Relaxed point defects in YScN2 (R-3m)

Each is one defect in a periodic cell, named by the atoms that it adds and removes. Nearby atoms may have rearranged, and its site needn't be the most stable one. Unless it was free, the lattice is the bulk crystal's, which may come from another functional.

V in place of one Y atom (N30Sc15VY14, atomic moments summing to 1.8 μB), loosely relaxed in r2SCAN:
60
Lattice="-3.326 -7.6812 5.4293 -8.3151 0.9601 5.4293 -8.3151 -0.9601 -5.4293" pbc="T T T"
Sc -9.93 -1.888 -2.76
Sc -6.687 -1.896 -2.763
N -9.969 -3.854 -1.452
N -11.647 -0.945 -1.456
N -8.319 -0.955 -1.449
N -4.98 -0.951 -1.436
Y -10.01 -5.806 0.011
Y -11.645 -2.878 -0.012
Y -8.322 -2.881 0.002
Y -4.995 -2.871 -0.03
Y -13.365 0.001 0.007
N -13.166 -7.751 1.331
N -10.011 -7.692 1.419
N -14.974 -4.811 1.433
N -11.642 -4.806 1.418
N -8.317 -4.8 1.433
N -4.977 -4.788 1.439
N -13.321 -1.911 1.416
N -9.993 -1.919 1.422
N -6.644 -1.914 1.432
N -3.323 -1.919 1.434
N -16.626 -1.803 1.355
Sc -11.63 -6.758 2.67
Sc -15.012 -6.703 2.742
Sc -8.31 -6.717 2.723
Sc -16.65 -3.862 2.737
Sc -13.318 -3.851 2.707
Sc -9.982 -3.835 2.712
Sc -6.64 -3.827 2.713
Sc -3.317 -3.785 2.673
Sc -11.653 -0.96 2.696
Sc -4.969 -0.953 2.692
Sc -8.321 -0.917 2.748
N -16.633 -5.76 3.986
N -13.321 -5.761 3.986
N -9.969 -5.758 3.998
N -6.643 -5.762 4.006
N -14.98 -2.887 3.986
N -11.644 -2.876 3.986
N -8.317 -2.869 4.002
N -4.979 -2.879 3.987
N -9.954 0.021 4.002
N -6.744 0.044 4.05
N -3.335 -5.936 4.11
Y -13.319 -7.677 5.42
Y -9.97 -7.678 5.425
Y -6.601 -7.676 5.414
V -3.35 -7.641 5.425
Y -11.636 -4.792 5.424
Y -8.32 -4.794 5.432
Y -4.976 -4.818 5.427
Y -9.946 -1.867 5.411
Y -6.677 -1.886 5.424
Y -14.967 -4.802 5.452
N -14.98 -6.725 6.86
N -11.642 -6.719 6.871
N -8.311 -6.726 6.876
N -9.997 -3.824 6.878
Sc -13.282 -5.792 8.186
Sc -10.025 -5.794 8.181

V in place of one Y atom (N30Sc15VY14, charge -2, atomic moments summing to 1.9 μB), loosely relaxed in r2SCAN:
60
Lattice="-3.326 -7.6812 5.4293 -8.3151 0.9601 5.4293 -8.3151 -0.9601 -5.4293" pbc="T T T"
Sc -9.943 -1.9 -2.763
Sc -6.694 -1.9 -2.761
N -9.974 -3.848 -1.437
N -8.314 -0.954 -1.443
N -11.655 -0.949 -1.436
N -4.974 -0.944 -1.437
Y -10.017 -5.808 -0.001
Y -11.65 -2.881 -0.016
Y -8.326 -2.882 0.003
Y -4.988 -2.87 -0.018
Y -13.369 -0.005 -0.003
N -13.268 -7.693 1.427
N -10.022 -7.701 1.417
N -14.973 -4.799 1.435
N -11.644 -4.805 1.424
N -8.317 -4.799 1.434
N -4.984 -4.788 1.428
N -16.634 -1.871 1.416
N -13.329 -1.921 1.42
N -9.994 -1.921 1.421
N -6.639 -1.913 1.422
N -3.311 -1.912 1.425
Sc -11.65 -6.769 2.667
Sc -14.974 -6.725 2.716
Sc -8.314 -6.723 2.719
Sc -16.641 -3.843 2.726
Sc -13.316 -3.84 2.708
Sc -9.982 -3.838 2.71
Sc -6.643 -3.836 2.712
Sc -3.321 -3.83 2.696
Sc -11.648 -0.953 2.701
Sc -4.988 -0.951 2.705
Sc -8.31 -0.907 2.754
N -16.648 -5.764 3.996
N -13.323 -5.761 3.998
N -9.966 -5.754 4
N -6.635 -5.754 3.999
N -3.327 -5.809 4.01
N -14.976 -2.889 3.994
N -11.644 -2.877 3.988
N -8.317 -2.871 3.996
N -4.987 -2.877 3.986
N -9.943 0.024 4.003
N -6.688 0.015 3.993
Y -13.32 -7.679 5.426
Y -9.967 -7.676 5.423
Y -6.592 -7.668 5.425
V -3.33 -7.675 5.426
Y -14.972 -4.806 5.44
Y -11.635 -4.794 5.418
Y -8.31 -4.794 5.438
Y -4.969 -4.837 5.428
Y -9.941 -1.869 5.422
Y -6.68 -1.88 5.421
N -14.986 -6.732 6.859
N -11.647 -6.721 6.865
N -8.306 -6.725 6.857
N -9.988 -3.829 6.859
Sc -13.267 -5.777 8.185
Sc -10.016 -5.777 8.186

V in place of one Y atom (N30Sc15VY14, charge -1, atomic moments summing to 2.6 μB), loosely relaxed in r2SCAN:
60
Lattice="-3.326 -7.6812 5.4293 -8.3151 0.9601 5.4293 -8.3151 -0.9601 -5.4293" pbc="T T T"
Sc -9.941 -1.895 -2.764
Sc -6.693 -1.9 -2.763
N -9.976 -3.854 -1.436
N -8.317 -0.957 -1.443
N -11.655 -0.95 -1.437
N -4.975 -0.947 -1.434
Y -10.017 -5.811 -0.003
Y -11.648 -2.881 -0.018
Y -8.325 -2.884 0.003
Y -4.989 -2.872 -0.017
Y -13.373 -0.002 -0.003
N -13.266 -7.697 1.424
N -10.025 -7.7 1.417
N -14.969 -4.799 1.433
N -11.647 -4.806 1.424
N -8.321 -4.802 1.434
N -4.984 -4.79 1.429
N -16.633 -1.874 1.422
N -13.322 -1.916 1.421
N -9.995 -1.92 1.421
N -6.643 -1.917 1.421
N -3.315 -1.914 1.426
Sc -11.647 -6.767 2.668
Sc -14.981 -6.722 2.718
Sc -8.312 -6.722 2.719
Sc -16.643 -3.84 2.722
Sc -13.319 -3.846 2.708
Sc -9.983 -3.837 2.71
Sc -6.64 -3.832 2.714
Sc -3.32 -3.828 2.696
Sc -11.65 -0.953 2.702
Sc -4.986 -0.949 2.705
Sc -8.31 -0.91 2.752
N -16.644 -5.764 3.995
N -13.32 -5.759 3.999
N -9.965 -5.755 4.001
N -6.641 -5.759 3.998
N -3.327 -5.815 4.011
N -14.976 -2.886 3.994
N -11.639 -2.874 3.988
N -8.314 -2.868 3.997
N -4.989 -2.878 3.989
N -9.939 0.026 4.003
N -6.682 0.015 3.989
Y -13.318 -7.679 5.425
Y -9.969 -7.678 5.424
Y -6.588 -7.672 5.425
V -3.334 -7.669 5.425
Y -14.972 -4.804 5.438
Y -11.637 -4.793 5.419
Y -8.312 -4.793 5.438
Y -4.968 -4.842 5.425
Y -9.942 -1.864 5.424
Y -6.68 -1.875 5.424
N -14.984 -6.73 6.857
N -11.644 -6.719 6.865
N -8.305 -6.725 6.857
N -9.987 -3.824 6.858
Sc -13.266 -5.779 8.187
Sc -10.019 -5.782 8.186

V in place of one Y atom (N30Sc15VY14, charge +1, atomic moments summing to 0.9 μB), loosely relaxed in r2SCAN:
60
Lattice="-3.326 -7.6812 5.4293 -8.3151 0.9601 5.4293 -8.3151 -0.9601 -5.4293" pbc="T T T"
Sc -6.709 -1.907 -2.759
Sc -9.929 -1.949 -2.742
N -8.315 -0.959 -1.466
N -11.639 -0.944 -1.47
N -9.98 -3.842 -1.447
N -4.95 -0.954 -1.424
Y -10.006 -5.799 0.023
Y -11.646 -2.875 -0.013
Y -8.322 -2.879 0.013
Y -4.999 -2.872 -0.025
Y -13.382 -0.001 0.013
N -13.017 -7.851 1.165
N -9.977 -7.671 1.428
N -14.963 -4.833 1.431
N -11.65 -4.811 1.417
N -8.312 -4.798 1.425
N -4.978 -4.792 1.441
N -16.631 -1.929 1.437
N -13.31 -1.904 1.428
N -9.998 -1.909 1.445
N -6.661 -1.899 1.436
N -3.32 -1.919 1.44
Sc -11.573 -6.728 2.692
Sc -8.31 -6.72 2.708
Sc -13.325 -3.869 2.714
Sc -16.655 -3.821 2.722
Sc -9.985 -3.81 2.713
Sc -6.647 -3.829 2.713
Sc -3.334 -3.778 2.672
Sc -11.704 -0.985 2.67
Sc -8.284 -0.927 2.736
Sc -4.973 -0.936 2.712
Sc -15.081 -6.658 2.781
N -16.633 -5.775 3.99
N -13.322 -5.775 3.963
N -9.987 -5.773 3.981
N -6.651 -5.754 4.001
N -14.977 -2.883 3.997
N -11.636 -2.864 3.988
N -8.32 -2.869 4.003
N -4.973 -2.895 3.996
N -6.702 0.025 4.019
N -3.34 -5.962 4.114
N -9.816 0.127 4.12
V -3.516 -7.567 5.35
Y -13.324 -7.677 5.413
Y -9.982 -7.677 5.423
Y -6.652 -7.676 5.408
Y -11.639 -4.793 5.431
Y -8.324 -4.793 5.431
Y -4.995 -4.789 5.415
Y -9.947 -1.875 5.428
Y -6.69 -1.869 5.426
Y -14.969 -4.794 5.455
N -14.966 -6.731 6.872
N -11.635 -6.72 6.869
N -8.292 -6.722 6.867
N -10.005 -3.835 6.876
Sc -13.296 -5.775 8.172
Sc -10.028 -5.789 8.176

V in place of one Y atom (N64Sc32VY31, charge +2), relaxed in r2SCAN:
128
Lattice="-6.6521 -3.8406 10.8586 0 7.6812 10.8586 -6.6521 3.8406 -10.8586" pbc="T T T"
N -6.654 3.839 -6.883
Y -3.321 1.915 -5.407
Y -8.314 4.8 -5.415
Y -4.992 4.802 -5.435
N -8.322 2.877 -3.998
N -4.987 2.879 -3.998
N -6.652 5.768 -3.997
Sc -4.986 0.962 -2.711
Sc -9.975 3.842 -2.71
Sc -6.646 3.835 -2.715
Sc -3.327 3.837 -2.71
Sc -8.319 6.714 -2.711
N -9.996 1.907 -1.42
N -6.653 1.917 -1.431
N -3.31 1.911 -1.426
N -8.317 4.803 -1.432
N -4.988 4.804 -1.431
N -6.65 7.7 -1.421
Y -8.314 2.881 -0.005
Y -4.977 2.874 -0.009
Y -3.315 5.738 -0.002
Y -9.979 5.758 0.004
Y -6.652 5.757 -0.004
Y -4.978 8.622 -0.001
N -11.886 0.806 1.232
N -6.64 9.893 1.232
N -1.619 0.936 1.428
N -8.355 0.964 1.432
N -4.989 0.963 1.438
N -9.984 3.818 1.436
N -6.648 3.836 1.437
N -3.328 3.841 1.436
N -8.297 6.74 1.435
N -5.012 6.752 1.433
Sc -1.681 -0.907 2.713
Sc -6.625 1.914 2.709
Sc -3.33 1.92 2.711
Sc -0.055 1.918 2.712
Sc -11.641 4.794 2.718
Sc -8.318 4.801 2.71
Sc -4.972 4.778 2.709
Sc -9.97 7.687 2.718
Sc -9.888 1.973 2.762
Sc -6.655 7.573 2.763
N -10.005 0.016 3.951
N -6.653 -0.001 3.999
N -3.318 0.003 3.99
N -11.633 2.866 3.976
N -8.331 2.88 3.985
N -4.995 2.883 3.994
N -1.659 2.873 3.991
N -9.971 5.755 4.002
N -6.659 5.777 3.986
N -3.327 5.759 3.998
N -8.299 8.639 3.976
N -5.015 8.66 3.953
Y -8.31 0.949 5.446
Y -4.988 0.954 5.435
Y -13.301 3.844 5.435
Y -9.985 3.838 5.429
Y -6.646 3.833 5.434
Y -3.322 3.841 5.431
Y -8.316 6.727 5.43
Y -4.978 6.719 5.445
Y -9.981 9.594 5.436
Y -6.655 9.601 5.423
Y -11.638 6.72 5.454
N -8.322 -0.951 6.85
N -4.994 -0.966 6.873
N -9.976 1.922 6.86
N -6.661 1.929 6.858
N -3.327 1.92 6.864
N -11.629 4.817 6.894
N -8.329 4.81 6.871
N -4.997 4.808 6.86
N -1.659 4.81 6.873
N -9.986 7.661 6.894
N -6.653 7.676 6.86
N -3.334 7.683 6.85
Sc -6.66 -0.007 8.147
Sc -11.641 2.887 8.143
Sc -8.301 2.852 8.15
Sc -9.877 5.699 8.09
Sc -6.621 5.762 8.149
Sc -3.329 5.766 8.148
Sc -8.323 8.637 8.144
Sc -5.04 -2.838 8.173
Sc -4.989 2.877 8.151
Sc -0.065 5.776 8.173
N -6.65 -1.91 9.418
N -8.317 0.967 9.427
N -4.991 0.952 9.43
N -6.648 3.836 9.426
N -3.32 3.848 9.431
N -9.995 3.879 9.431
N -8.356 6.719 9.432
N -4.994 6.719 9.428
N -1.664 6.72 9.423
N -11.929 6.889 9.717
Y -5.01 -0.971 10.837
Y -1.665 4.821 10.835
Y -8.277 -1.019 10.853
Y -6.651 1.916 10.868
Y -8.307 4.796 10.866
Y -4.985 4.801 10.868
Y -9.959 7.677 10.857
Y -6.629 7.68 10.856
Y -3.255 7.676 10.853
V -13.079 7.551 11.029
N -6.648 -0.022 12.292
N -8.32 2.878 12.293
N -4.986 2.877 12.293
N -9.989 5.766 12.29
N -6.652 5.765 12.292
N -3.306 5.766 12.289
Sc -8.314 0.962 13.571
Sc -9.974 3.838 13.574
Sc -6.641 3.833 13.581
Sc -11.612 6.703 13.603
Sc -8.31 6.719 13.573
Sc -4.986 6.718 13.569
N -6.651 1.917 14.863
N -8.318 4.803 14.861
N -4.986 4.803 14.863
Y -8.316 2.883 16.285
Y -6.654 5.758 16.288
N -6.647 3.836 17.761
Sc -8.277 4.78 19.051

V in place of one Y atom (N30Sc15VY14, charge +2), loosely relaxed in HSE06:
60
Lattice="-3.326 -7.6812 5.4293 -8.3151 0.9601 5.4293 -8.3151 -0.9601 -5.4293" pbc="T T T"
Sc -9.948 -1.863 -2.719
Sc -6.607 -1.937 -2.686
N -5.004 -0.958 -1.476
N -9.945 -3.864 -1.446
N -11.653 -0.963 -1.436
N -8.316 -0.97 -1.448
Y -13.247 -5.828 -0.001
Y -9.995 -5.784 -0.007
Y -14.941 -2.912 -0.002
Y -11.625 -2.892 0.004
Y -8.303 -2.887 -0.002
Y -4.969 -2.894 -0.014
Y -13.283 -0.012 0.005
Y -9.958 -0.003 0.019
Y -6.619 -0.005 0.019
Y -3.22 -0.011 -0.007
V -16.378 -0.153 0.178
N -10.226 -7.866 1.214
N -16.609 -1.621 1.224
N -13.257 -7.712 1.427
N -14.979 -4.788 1.439
N -11.63 -4.827 1.422
N -8.318 -4.835 1.432
N -4.974 -4.79 1.421
N -13.302 -1.925 1.422
N -9.96 -1.915 1.436
N -3.311 -1.907 1.435
N -6.62 -1.914 1.466
Sc -4.866 -1.025 2.641
Sc -14.981 -6.745 2.718
Sc -11.694 -6.731 2.723
Sc -13.302 -3.855 2.709
Sc -9.964 -3.88 2.714
Sc -6.612 -3.804 2.719
Sc -3.282 -3.849 2.706
Sc -11.641 -0.966 2.709
Sc -8.377 -0.962 2.738
Sc -8.191 -6.661 2.786
Sc -16.615 -3.962 2.781
N -16.63 -5.765 3.998
N -13.283 -5.778 3.995
N -9.949 -5.783 3.979
N -6.638 -5.787 4.008
N -3.318 -5.757 3.987
N -14.976 -2.871 3.96
N -11.624 -2.88 4.008
N -8.3 -2.869 4.018
N -4.99 -2.852 4.004
N -9.97 -0.011 3.994
N -6.942 0.17 4.307
Y -11.627 -4.801 5.424
Y -9.966 -1.903 5.388
Y -14.945 -4.808 5.468
Y -8.302 -4.806 5.452
N -15.005 -6.727 6.843
N -11.625 -6.721 6.898
N -8.307 -6.749 6.899
N -9.953 -3.829 6.877
Sc -13.223 -5.781 8.198
Sc -10.031 -5.744 8.177

V in place of one Y atom (N30Sc15VY14, charge +1, atomic moments summing to 0.9 μB), loosely relaxed in HSE06:
60
Lattice="-3.326 -7.6812 5.4293 -8.3151 0.9601 5.4293 -8.3151 -0.9601 -5.4293" pbc="T T T"
Sc -6.706 -1.91 -2.755
Sc -9.929 -1.95 -2.738
N -8.316 -0.959 -1.463
N -11.64 -0.94 -1.469
N -9.981 -3.846 -1.445
N -4.952 -0.955 -1.422
Y -10.003 -5.792 0.02
Y -11.645 -2.876 -0.018
Y -8.319 -2.881 0.014
Y -4.999 -2.877 -0.029
Y -13.384 0.002 0.011
N -13.01 -7.854 1.157
N -9.989 -7.677 1.422
N -14.963 -4.831 1.428
N -11.651 -4.812 1.411
N -8.316 -4.799 1.425
N -4.976 -4.791 1.441
N -16.632 -1.918 1.43
N -13.31 -1.904 1.42
N -10 -1.91 1.438
N -6.655 -1.904 1.432
N -3.316 -1.919 1.432
Sc -11.575 -6.724 2.698
Sc -8.309 -6.719 2.713
Sc -13.325 -3.87 2.712
Sc -16.657 -3.825 2.72
Sc -9.984 -3.811 2.715
Sc -6.648 -3.829 2.716
Sc -3.332 -3.776 2.668
Sc -11.708 -0.991 2.665
Sc -8.286 -0.926 2.735
Sc -4.966 -0.94 2.705
Sc -15.088 -6.654 2.785
N -16.637 -5.771 3.997
N -13.325 -5.774 3.967
N -9.986 -5.772 3.99
N -6.651 -5.757 4.009
N -14.978 -2.887 4
N -11.634 -2.862 3.992
N -8.317 -2.867 4.01
N -4.974 -2.893 3.996
N -6.702 0.028 4.025
N -3.34 -5.957 4.118
N -9.814 0.126 4.123
Y -13.325 -7.676 5.413
Y -9.982 -7.679 5.428
Y -6.652 -7.681 5.403
V -3.505 -7.572 5.369
Y -11.641 -4.792 5.432
Y -8.323 -4.795 5.435
Y -4.994 -4.785 5.408
Y -9.951 -1.879 5.424
Y -6.689 -1.866 5.426
Y -14.972 -4.792 5.457
N -14.968 -6.731 6.874
N -11.635 -6.719 6.867
N -8.287 -6.724 6.865
N -10.003 -3.831 6.872
Sc -13.296 -5.772 8.167
Sc -10.031 -5.79 8.174

V in place of one Y atom (N30Sc15VY14, atomic moments summing to 1.8 μB), relaxed in HSE06:
60
Lattice="-3.326 -7.6812 5.4293 -8.3151 0.9601 5.4293 -8.3151 -0.9601 -5.4293" pbc="T T T"
Sc -9.932 -1.891 -2.759
Sc -6.685 -1.896 -2.759
N -11.65 -0.943 -1.451
N -9.974 -3.856 -1.448
N -8.321 -0.958 -1.448
N -4.979 -0.951 -1.432
Y -10.007 -5.802 0.01
Y -11.643 -2.878 -0.014
Y -8.321 -2.883 0.002
Y -4.995 -2.872 -0.03
N -13.174 -7.749 1.332
N -10.007 -7.69 1.42
N -14.975 -4.81 1.43
N -11.646 -4.807 1.412
N -8.319 -4.801 1.429
N -4.978 -4.788 1.433
N -13.316 -1.91 1.413
N -9.992 -1.919 1.416
N -6.644 -1.912 1.429
N -3.324 -1.92 1.431
N -16.626 -1.809 1.361
Sc -11.63 -6.752 2.675
Sc -15.012 -6.704 2.741
Sc -8.311 -6.719 2.719
Sc -16.649 -3.861 2.736
Sc -13.32 -3.851 2.709
Sc -9.982 -3.836 2.712
Sc -6.639 -3.828 2.712
Sc -3.319 -3.787 2.674
Sc -11.65 -0.956 2.701
Sc -4.968 -0.953 2.693
Sc -8.322 -0.923 2.745
N -16.633 -5.761 3.989
N -13.32 -5.764 3.99
N -9.969 -5.759 4.004
N -6.647 -5.764 4.009
N -14.981 -2.886 3.991
N -11.643 -2.875 3.99
N -8.314 -2.869 4.008
N -4.98 -2.878 3.99
N -9.955 0.019 4.002
N -3.334 -5.922 4.099
N -6.741 0.045 4.052
Y -16.687 -7.678 5.437
Y -13.319 -7.676 5.42
Y -9.97 -7.68 5.426
Y -6.604 -7.679 5.414
V -3.346 -7.647 5.425
Y -11.638 -4.79 5.425
Y -8.32 -4.796 5.435
Y -4.978 -4.82 5.424
Y -9.95 -1.87 5.411
Y -6.674 -1.885 5.427
Y -14.968 -4.8 5.451
N -14.98 -6.725 6.855
N -11.641 -6.718 6.869
N -8.307 -6.729 6.871
N -9.993 -3.822 6.872
Sc -13.281 -5.79 8.181
Sc -10.025 -5.79 8.179

V in place of one Y atom (N30Sc15VY14, charge -2, atomic moments summing to 1.9 μB), loosely relaxed in HSE06:
60
Lattice="-3.326 -7.6812 5.4293 -8.3151 0.9601 5.4293 -8.3151 -0.9601 -5.4293" pbc="T T T"
Sc -9.946 -1.901 -2.755
Sc -6.693 -1.899 -2.756
N -9.981 -3.851 -1.433
N -11.656 -0.95 -1.434
N -8.32 -0.956 -1.445
N -4.977 -0.95 -1.431
Y -10.013 -5.804 -0.004
Y -11.647 -2.88 -0.018
Y -8.322 -2.883 0.003
Y -4.991 -2.873 -0.017
Y -13.363 -0.001 -0.005
N -13.286 -7.69 1.436
N -10.007 -7.692 1.43
N -14.968 -4.797 1.432
N -11.649 -4.81 1.42
N -8.32 -4.802 1.432
N -4.985 -4.789 1.422
N -16.632 -1.887 1.432
N -13.318 -1.913 1.423
N -9.992 -1.923 1.416
N -6.645 -1.916 1.417
N -3.316 -1.916 1.426
Sc -11.647 -6.762 2.672
Sc -14.969 -6.73 2.712
Sc -8.318 -6.728 2.714
Sc -16.642 -3.834 2.717
Sc -13.32 -3.846 2.709
Sc -9.982 -3.838 2.709
Sc -6.639 -3.83 2.712
Sc -3.319 -3.84 2.703
Sc -11.643 -0.948 2.706
Sc -4.992 -0.946 2.709
Sc -8.312 -0.915 2.75
N -16.644 -5.76 3.993
N -13.317 -5.759 4.004
N -9.967 -5.752 4.005
N -6.644 -5.762 3.996
N -3.329 -5.789 3.992
N -14.976 -2.888 3.998
N -11.64 -2.874 3.99
N -8.313 -2.867 4
N -4.992 -2.878 3.991
N -9.955 0.016 3.991
N -6.672 0.013 3.985
Y -13.322 -7.679 5.426
Y -9.965 -7.677 5.423
Y -6.597 -7.672 5.427
V -3.329 -7.677 5.426
Y -14.97 -4.804 5.439
Y -11.639 -4.794 5.418
Y -8.313 -4.796 5.441
Y -4.971 -4.837 5.425
Y -9.945 -1.873 5.425
Y -6.677 -1.881 5.426
N -14.983 -6.726 6.852
N -11.642 -6.72 6.867
N -8.305 -6.725 6.855
N -9.981 -3.826 6.854
Sc -13.268 -5.778 8.179
Sc -10.015 -5.776 8.177

V in place of one Y atom (N30Sc15VY14, charge -1, atomic moments summing to 2.6 μB), loosely relaxed in HSE06:
60
Lattice="-3.326 -7.6812 5.4293 -8.3151 0.9601 5.4293 -8.3151 -0.9601 -5.4293" pbc="T T T"
Sc -9.946 -1.898 -2.758
Sc -6.694 -1.9 -2.761
N -9.977 -3.853 -1.43
N -11.655 -0.951 -1.431
N -8.318 -0.958 -1.443
N -4.975 -0.95 -1.426
Y -10.014 -5.808 -0.002
Y -11.646 -2.882 -0.021
Y -8.325 -2.886 0.004
Y -4.992 -2.876 -0.022
Y -13.368 0 -0.002
N -13.287 -7.687 1.437
N -10 -7.686 1.436
N -14.969 -4.799 1.431
N -11.651 -4.81 1.417
N -8.318 -4.8 1.433
N -4.983 -4.786 1.42
N -16.633 -1.899 1.436
N -13.32 -1.915 1.417
N -9.996 -1.923 1.413
N -6.643 -1.916 1.414
N -3.317 -1.913 1.419
Sc -11.646 -6.763 2.673
Sc -14.977 -6.727 2.715
Sc -8.312 -6.725 2.717
Sc -16.645 -3.838 2.719
Sc -13.322 -3.848 2.71
Sc -9.982 -3.838 2.709
Sc -6.637 -3.829 2.713
Sc -3.318 -3.834 2.699
Sc -11.649 -0.949 2.703
Sc -8.313 -0.914 2.749
Sc -4.987 -0.946 2.707
N -16.643 -5.765 4
N -13.32 -5.76 4.007
N -9.963 -5.752 4.01
N -6.642 -5.76 4.002
N -3.327 -5.781 3.989
N -14.978 -2.889 4.001
N -11.64 -2.875 3.989
N -8.311 -2.867 4.003
N -4.989 -2.877 3.993
N -9.962 0.011 3.986
N -6.669 0.009 3.982
Y -13.319 -7.68 5.426
Y -9.969 -7.677 5.423
Y -6.592 -7.672 5.425
V -3.33 -7.675 5.426
Y -14.97 -4.801 5.442
Y -11.638 -4.791 5.417
Y -8.311 -4.792 5.444
Y -4.971 -4.839 5.424
Y -9.944 -1.868 5.424
Y -6.678 -1.88 5.425
N -14.984 -6.726 6.848
N -11.644 -6.718 6.864
N -8.306 -6.725 6.852
N -9.985 -3.825 6.85
Sc -13.265 -5.777 8.184
Sc -10.016 -5.778 8.179
